Relaxed surfaces of ErRu2Si2 (I4/mmm)

Miller indices refer to the conventional cell with roughly a = 4.1 Å, c = 9.5 Å. A slab's termination, or an adsorbate's site, needn't be the most stable one. Unless it was free, the lattice is the bulk crystal's, which may come from another functional.

A (001) slab (6 Er, 12 Ru and 12 Si atoms), relaxed in r2SCAN:
30
Lattice="5.871 0 0 0 5.871 0 0 0 29.4595" pbc="T T F"
Er 0 0 8.118
Si 2.935 0 8.88
Si 0 2.935 8.88
Ru 1.492 1.491 10.001
Ru 4.379 1.491 10.001
Ru 1.492 4.38 10.001
Ru 4.379 4.38 10.001
Si 0 0 11.124
Si 2.935 2.935 11.176
Er 2.935 0 12.344
Er 0 2.935 12.354
Si 0 0 13.604
Si 2.935 2.935 13.628
Ru 1.466 1.468 14.73
Ru 4.405 1.468 14.73
Ru 1.466 4.403 14.73
Ru 4.405 4.403 14.73
Si 2.935 0 15.831
Si 0 2.935 15.856
Er 0 0 17.106
Er 2.935 2.935 17.116
Si 2.935 0 18.284
Si 0 2.935 18.335
Ru 1.492 1.445 19.458
Ru 4.379 1.445 19.458
Ru 1.492 4.426 19.458
Ru 4.379 4.426 19.458
Si 0 0 20.579
Si 2.935 2.935 20.579
Er 0 2.935 21.342

A (001) slab (3 Er, 6 Ru and 6 Si atoms), relaxed in r2SCAN with the first 5 atoms held:
15
Lattice="4.1514 0 0 0 4.1514 0 0 0 28.2143" pbc="T T F"
Er 2.076 2.076 12.367
Si 0 0 13.612
Ru 2.076 0 14.73
Ru 0 2.076 14.73
Si 2.076 2.076 15.848
Er 0 0 8.019
Si 2.076 2.076 8.749
Ru 2.076 0 9.966
Ru 0 2.076 9.966
Si 0 0 11.135
Er 0 0 17.148
Si 2.076 2.076 18.352
Ru 2.076 0 19.441
Ru 0 2.076 19.441
Si 0 0 20.467
